Relaxed structures from a DFT study of a free-standing (100) film of 6 cation layers cut from polar orthorhombic (Pca21) Hf0.5Zr0.5O2; polar axis c, Hf and Zr in alternate planes, with 2 × (O replaced by 2 F) on each face per 26 Å² cell

They can include metastable forms, forms that only their symmetry keeps from distorting, and reference structures, such as a clean host or a free molecule. Many lattices were held, and may come from another functional. Learned potentials proposed many of the starting structures, and made any amorphous part.

A film (8 F, 6 Hf, 20 O and 6 Zr atoms), relaxed in r2SCAN+rVV10:
40
Lattice="5.0387 0 0 0 5.0614 0 0 0 31" pbc="T T F"
F 0.441 3.422 7.018
F 2.646 2.319 7.842
F 2.967 4.863 7.868
F 0.412 0.597 8.404
Zr 1.325 3.693 8.67
Hf 3.644 1.172 9.228
O 4.694 3.004 9.625
O 2.252 4.964 10.249
O 2.339 2.411 10.373
O 4.648 0.49 10.91
Zr 3.683 3.688 11.427
Hf 1.349 1.146 11.776
O 0.363 2.988 12.268
O 2.716 4.948 12.849
O 2.708 2.399 12.997
O 0.344 0.461 13.517
Zr 1.33 3.668 14.054
Hf 3.673 1.133 14.394
O 4.65 2.97 14.896
O 2.309 4.937 15.465
O 2.305 2.388 15.619
O 4.678 0.447 16.14
Zr 3.686 3.656 16.677
Hf 1.345 1.122 17.017
O 0.371 2.96 17.522
O 2.706 4.925 18.088
O 2.723 2.376 18.233
O 0.339 0.441 18.765
Zr 1.339 3.646 19.295
Hf 3.674 1.118 19.645
O 4.631 2.959 20.143
O 2.342 4.915 20.713
O 2.257 2.377 20.826
O 4.717 0.421 21.399
Zr 3.655 3.65 21.857
Hf 1.342 1.105 22.375
F 0.437 3.017 22.656
F 2.936 2.257 23.214
F 2.618 4.802 23.23
F 0.391 0.757 23.982
